Relaxed surfaces of ZrZnCu2 (Fm-3m)

Miller indices refer to the conventional cell with roughly a = 6.1 Å. A slab's termination, or an adsorbate's site, needn't be the most stable one. Unless it was free, the lattice is the bulk crystal's, which may come from another functional.

A (110) slab (14 Cu, 7 Zn and 7 Zr atoms), relaxed in r2SCAN:
28
Lattice="4.356 0 0 0 6.1603 0 0 0 28.0679" pbc="T T F"
Zr 0 0 7.393
Cu 2.178 1.527 7.571
Cu 2.178 4.633 7.571
Zn 0 3.08 7.677
Cu 0 1.424 9.621
Cu 0 4.737 9.621
Zn 2.178 0 9.702
Zr 2.178 3.08 9.679
Zn 0 3.08 11.802
Zr 0 0 11.88
Cu 2.178 1.54 11.86
Cu 2.178 4.62 11.86
Zn 2.178 0 14.034
Cu 0 1.576 14.034
Zr 2.178 3.08 14.034
Cu 0 4.584 14.034
Zr 0 0 16.188
Cu 2.178 1.54 16.208
Cu 2.178 4.62 16.208
Zn 0 3.08 16.265
Zn 2.178 0 18.366
Cu 0 1.424 18.447
Zr 2.178 3.08 18.389
Cu 0 4.737 18.447
Zn 0 3.08 20.391
Cu 2.178 1.527 20.497
Cu 2.178 4.633 20.497
Zr 0 0 20.675

A (111) slab (8 Cu, 4 Zn and 4 Zr atoms), relaxed in r2SCAN with the first 6 atoms held:
16
Lattice="4.356 0 0 -2.178 3.7724 0 0 0 28.3373" pbc="T T F"
Zn 2.178 1.257 11.946
Cu 0 0 12.835
Zr 0 2.515 13.724
Cu 2.178 1.257 14.613
Zn 0 0 15.502
Cu 0 2.515 16.392
Cu 0 0 7.658
Zn 0 2.515 8.486
Cu 2.178 1.257 8.628
Zr 0 0 10.133
Cu 0 2.515 11.128
Zr 2.178 1.257 17.3
Cu 0 0 18.131
Zn 0 2.515 19.082
Cu 2.178 1.257 20.024
Zr 0 0 20.712

A (311) slab (28 Cu, 14 Zn and 14 Zr atoms), relaxed in r2SCAN:
56
Lattice="4.356 0 0 0 14.4471 0 0 0 28.0017" pbc="T T F"
Zr 0 0.169 7.901
Cu 2.178 5.441 8.159
Cu 0 11.915 8.235
Zn 0 9.224 8.445
Zn 2.178 1.962 8.583
Cu 0 6.672 8.592
Cu 2.178 13.398 8.784
Cu 2.178 7.904 8.946
Zr 0 4.035 9.248
Zr 2.178 10.775 9.28
Cu 0 1.581 10.041
Zn 0 13.134 10.381
Zn 2.178 5.811 10.494
Cu 2.178 3.201 10.797
Cu 0 10.557 10.836
Zr 0 7.893 10.973
Zr 2.178 0.503 11.137
Cu 2.178 12.266 11.532
Cu 0 5.264 11.719
Zn 2.178 9.807 12.171
Zn 0 2.695 12.27
Cu 0 0.052 12.617
Cu 2.178 7.243 12.567
Zr 2.178 4.574 13.116
Zr 0 11.822 13.084
Cu 2.178 1.883 13.446
Cu 0 9.101 13.41
Zn 0 6.567 14.001
Zn 2.178 13.79 14.001
Cu 0 4.033 14.592
Cu 2.178 11.251 14.555
Zr 0 1.311 14.918
Zr 2.178 8.56 14.886
Cu 2.178 5.891 15.435
Cu 0 13.082 15.385
Zn 0 10.439 15.732
Zn 2.178 3.327 15.831
Cu 0 7.87 16.283
Cu 2.178 0.868 16.47
Zr 2.178 12.631 16.865
Zr 0 5.241 17.028
Cu 0 2.576 17.166
Cu 2.178 9.932 17.205
Zn 2.178 7.322 17.508
Zn 0 0 17.62
Cu 0 11.552 17.961
Zr 2.178 2.358 18.722
Zr 0 9.099 18.754
Cu 2.178 5.23 19.055
Cu 2.178 14.183 19.218
Cu 0 6.462 19.41
Zn 2.178 11.171 19.419
Zn 0 3.909 19.557
Cu 0 1.218 19.767
Cu 2.178 7.693 19.842
Zr 0 12.965 20.1

A (211) slab (18 Cu, 9 Zn and 9 Zr atoms), relaxed in r2SCAN:
36
Lattice="4.356 0 0 0 10.6699 0 0 0 25.0596" pbc="T T F"
Cu 0 2.718 7.517
Zn 0 5.301 7.564
Cu 0 7.955 7.808
Zr 0 10.64 7.786
Cu 2.178 3.982 7.944
Cu 2.178 9.383 8.6
Zr 2.178 6.709 8.665
Zn 2.178 1.611 8.753
Zr 0 3.652 9.888
Cu 0 6.3 10.12
Zn 0 8.908 10.105
Cu 0 1.024 10.161
Cu 2.178 7.876 11.089
Zr 2.178 10.597 11.173
Cu 2.178 2.655 11.296
Zn 2.178 5.302 11.388
Zn 0 1.778 12.53
Cu 0 4.38 12.484
Zr 0 7.113 12.53
Cu 0 9.846 12.575
Zn 2.178 8.924 13.672
Cu 2.178 0.902 13.763
Zr 2.178 3.63 13.887
Cu 2.178 6.35 13.971
Cu 0 2.533 14.899
Cu 0 7.926 14.94
Zn 0 5.318 14.955
Zr 0 10.574 15.172
Zn 2.178 1.945 16.307
Zr 2.178 7.517 16.394
Cu 2.178 4.843 16.46
Cu 2.178 10.244 17.116
Zr 0 3.587 17.274
Cu 0 6.271 17.251
Cu 0 0.839 17.542
Zn 0 8.925 17.495

A (331) slab (32 Cu, 16 Zn and 16 Zr atoms), relaxed in r2SCAN:
64
Lattice="8.7119 0 0 2.178 9.4936 0 0 0 26.3061" pbc="T T F"
Zn 4.375 2.856 7.689
Cu 2.204 1.425 8.11
Cu 6.552 1.428 8.143
Zr 6.549 9.489 8.122
Zr 2.218 9.438 8.322
Cu 4.365 5.372 8.539
Cu 4.401 7.929 8.486
Cu 8.713 8.037 8.664
Zn 2.115 6.572 9.046
Zn 6.621 6.546 9.057
Cu 8.73 4.981 9.375
Zr 2.389 3.621 9.538
Cu 8.715 2.275 9.607
Zr 6.334 3.654 9.566
Cu 4.354 1.82 10.059
Zn 2.151 0.453 10.386
Zn 6.588 0.525 10.425
Cu 6.524 8.601 10.614
Cu 2.202 8.439 10.802
Zr 4.403 6.852 10.877
Zr 8.672 7.018 11.058
Cu 2.134 5.505 11.401
Cu 6.57 5.406 11.593
Zn 8.718 3.979 11.742
Zn 4.368 4.002 11.848
Cu 2.248 2.57 12
Cu 6.507 2.573 12.043
Zr 8.746 1.113 12.284
Zr 4.357 0.986 12.493
Cu 4.296 8.866 12.764
Cu 8.812 9.057 12.818
Zn 6.542 7.545 13.105
Zn 2.17 7.444 13.201
Cu 8.612 5.933 13.488
Cu 4.416 6.124 13.542
Zr 2.177 4.511 13.813
Zr 6.5 4.383 14.022
Cu 4.286 2.927 14.306
Cu 8.739 2.923 14.263
Zn 2.166 1.495 14.458
Zn 6.528 1.517 14.564
Cu 8.676 0.091 14.713
Cu 6.578 9.485 14.905
Zr 8.752 7.972 15.248
Zr 4.309 8.138 15.429
Cu 6.51 6.551 15.504
Cu 2.188 6.389 15.692
Zn 4.383 5.043 15.92
Zn 8.658 4.971 15.881
Cu 2.18 3.676 16.247
Zr 8.912 1.843 16.74
Cu 6.531 3.222 16.699
Zr 4.145 1.875 16.768
Cu 6.516 0.515 16.931
Zn 2.091 8.443 17.249
Zn 6.597 8.418 17.26
Cu 8.711 6.953 17.642
Cu 2.169 0.124 17.767
Cu 4.311 7.061 17.82
Zr 6.494 5.551 17.984
Cu 4.33 4.071 18.196
Cu 8.694 4.068 18.163
Zr 2.163 5.501 18.184
Zn 2.159 2.64 18.617

A (100) slab (10 Cu, 5 Zn and 5 Zr atoms), relaxed in r2SCAN with the first 8 atoms held:
20
Lattice="4.356 0 0 0 4.356 0 0 0 28.8606" pbc="T T F"
Zr 0 0 12.12
Zn 2.178 2.178 12.12
Cu 2.178 0 13.66
Cu 0 2.178 13.66
Zn 0 0 15.2
Zr 2.178 2.178 15.2
Cu 2.178 0 16.74
Cu 0 2.178 16.74
Cu 2.178 0 7.511
Cu 0 2.178 7.511
Zn 0 0 8.992
Zr 2.178 2.178 9.091
Cu 2.178 0 10.595
Cu 0 2.178 10.595
Zr 0 0 18.255
Zn 2.178 2.178 18.296
Cu 2.178 0 19.852
Cu 0 2.178 19.852
Zn 0 0 21.256
Zr 2.178 2.178 21.368

A (221) slab (20 Cu, 10 Zn and 10 Zr atoms), relaxed in r2SCAN with the first 16 atoms held:
40
Lattice="4.356 0 0 0 13.0679 0 0 0 25.7804" pbc="T T F"
Zn 2.178 0.726 11.093
Zr 0 7.26 11.093
Cu 2.178 5.808 11.607
Cu 0 12.342 11.607
Zn 0 4.356 12.12
Zr 2.178 10.89 12.12
Cu 2.178 2.904 12.634
Cu 0 9.438 12.634
Zr 0 1.452 13.147
Zn 2.178 7.986 13.147
Cu 2.178 0 13.66
Cu 0 6.534 13.66
Zr 2.178 5.082 14.174
Zn 0 11.616 14.174
Cu 0 3.63 14.687
Cu 2.178 10.164 14.687
Cu 2.178 4.351 7.682
Zn 0 2.924 8.229
Cu 2.178 1.509 8.658
Cu 0 8.017 8.719
Cu 0 5.35 8.842
Zr 0 13.043 9.005
Zn 2.178 6.585 9.124
Cu 2.178 11.625 9.602
Cu 2.178 8.968 9.921
Zr 2.178 3.729 10.073
Zn 0 10.225 10.137
Cu 0 2.094 10.605
Zn 2.178 2.147 15.25
Zr 0 8.688 15.188
Cu 2.178 7.214 15.686
Cu 0 0.668 15.783
Zn 0 5.775 16.244
Zr 2.178 12.361 16.242
Cu 0 10.82 16.679
Cu 2.178 4.32 16.79
Zr 0 2.926 17.145
Zn 2.178 9.367 17.104
Cu 0 8.04 17.744
Zr 2.178 6.518 18.148

A (210) slab (32 Cu, 16 Zn and 16 Zr atoms), relaxed in r2SCAN:
64
Lattice="6.1603 0 0 0 13.7747 0 0 0 26.0198" pbc="T T F"
Cu 1.791 2.269 7.681
Cu 4.369 2.269 7.681
Zr 0 0.153 8.134
Zn 0 6.792 8.227
Zr 3.08 6.922 8.248
Zn 3.08 0.036 8.429
Cu 1.678 4.661 8.672
Cu 4.482 4.661 8.672
Cu 1.348 11.811 9.044
Cu 4.813 11.811 9.044
Zr 0 9.469 9.243
Zn 0 2.738 9.529
Zn 3.08 9.762 9.522
Zr 3.08 2.686 9.853
Cu 1.385 0.561 10.291
Cu 4.775 0.561 10.291
Cu 1.677 7.686 10.286
Cu 4.483 7.686 10.286
Zr 0 5.556 10.674
Zn 3.08 5.518 10.886
Zr 3.08 12.352 11.015
Zn 0 12.412 11.16
Cu 1.371 10.258 11.377
Cu 4.789 10.258 11.377
Cu 1.358 3.556 11.667
Cu 4.803 3.556 11.667
Zn 3.08 1.289 12.303
Zn 0 8.245 12.285
Zr 0 1.376 12.411
Zr 3.08 8.385 12.394
Cu 1.487 6.196 12.836
Cu 4.673 6.196 12.836
Cu 1.593 13.089 13.184
Cu 4.568 13.089 13.184
Zr 3.08 4.134 13.608
Zr 0 10.9 13.626
Zn 0 4.221 13.717
Zn 3.08 11.04 13.735
Cu 1.722 1.954 14.353
Cu 4.438 1.954 14.353
Cu 1.709 9.026 14.643
Cu 4.451 9.026 14.643
Zn 3.08 6.872 14.86
Zr 0 6.933 15.005
Zn 0 13.766 15.134
Zr 3.08 13.728 15.346
Cu 1.695 4.949 15.728
Cu 4.465 4.949 15.728
Cu 1.403 11.599 15.734
Cu 4.758 11.599 15.734
Zr 0 2.824 16.167
Zn 3.08 2.772 16.491
Zn 0 9.523 16.498
Zr 3.08 9.815 16.776
Cu 1.733 7.473 16.976
Cu 4.428 7.473 16.976
Cu 1.402 0.849 17.348
Cu 4.758 0.849 17.348
Zn 0 5.474 17.591
Zr 0 12.363 17.772
Zn 3.08 12.493 17.793
Zr 3.08 5.357 17.886
Cu 1.289 3.241 18.338
Cu 4.871 3.241 18.338
